Relaxed crystal structures

NiInO3 (Pnma), relaxed in r2SCAN:
{"group": "Pnma", "cell": {"a": 5.299, "b": 7.468, "c": 5.08}, "sites": [["Ni", "4a", 0, 0, 0], ["In", "4c", 0.0643, 0.25, 0.4776], ["O", "4c", 0.4501, 0.25, 0.6203], ["O", "8d", 0.1999, 0.5643, 0.6977]]}

Gd2NiPtO6 (P21/c), relaxed in r2SCAN:
{"group": "P2_1/c", "cell": {"a": 5.32, "b": 5.73, "c": 9.318, "beta": 124.77}, "sites": [["Gd", "4e", 0.2267, 0.0755, 0.7494], ["Ni", "2a", 0, 0, 0], ["Pt", "2d", 0.5, 0, 0.5], ["O", "4e", 0.1327, 0.1934, 0.4444], ["O", "4e", 0.2592, 0.6972, 0.4434], ["O", "4e", 0.3644, 0.0394, 0.2497]]}

La2NiPtO6 (P21/c), relaxed in r2SCAN:
{"group": "P2_1/c", "cell": {"a": 5.564, "b": 5.66, "c": 9.646, "beta": 125.06}, "sites": [["La", "4e", 0.2387, 0.0493, 0.7494], ["Ni", "2a", 0, 0, 0], ["Pt", "2d", 0.5, 0, 0.5], ["O", "4e", 0.1608, 0.2055, 0.4542], ["O", "4e", 0.2503, 0.7084, 0.4538], ["O", "4e", 0.3368, 0.0192, 0.2505]]}

GdNi2Sn2 (P4/nmm), relaxed in r2SCAN:
{"group": "P4/nmm", "origin": 2, "cell": {"a": 4.365, "c": 10.104}, "sites": [["Gd", "2c", 0.25, 0.25, 0.2373], ["Ni", "2a", 0.75, 0.25, 0], ["Ni", "2c", 0.25, 0.25, 0.629], ["Sn", "2b", 0.75, 0.25, 0.5], ["Sn", "2c", 0.25, 0.25, 0.8741]]}

CeNi2Sn2 (P4/nmm), relaxed in r2SCAN:
{"group": "P4/nmm", "origin": 2, "cell": {"a": 4.446, "c": 10.051}, "sites": [["Ce", "2c", 0.25, 0.25, 0.239], ["Ni", "2a", 0.75, 0.25, 0], ["Ni", "2c", 0.25, 0.25, 0.6267], ["Sn", "2b", 0.75, 0.25, 0.5], ["Sn", "2c", 0.25, 0.25, 0.8756]]}

CeNi2Si2 (I4/mmm), relaxed in r2SCAN:
{"group": "I4/mmm", "cell": {"a": 4.031, "c": 9.452}, "sites": [["Ce", "2a", 0, 0, 0], ["Ni", "4d", 0, 0.5, 0.25], ["Si", "4e", 0, 0, 0.3704]]}

Pu2Ni2In (P4/mbm), relaxed in r2SCAN:
{"group": "P4/mbm", "cell": {"a": 7.397, "c": 3.625}, "sites": [["Pu", "4g", 0.1775, 0.6775, 0], ["Ni", "4h", 0.3778, 0.8778, 0.5], ["In", "2b", 0, 0, 0.5]]}
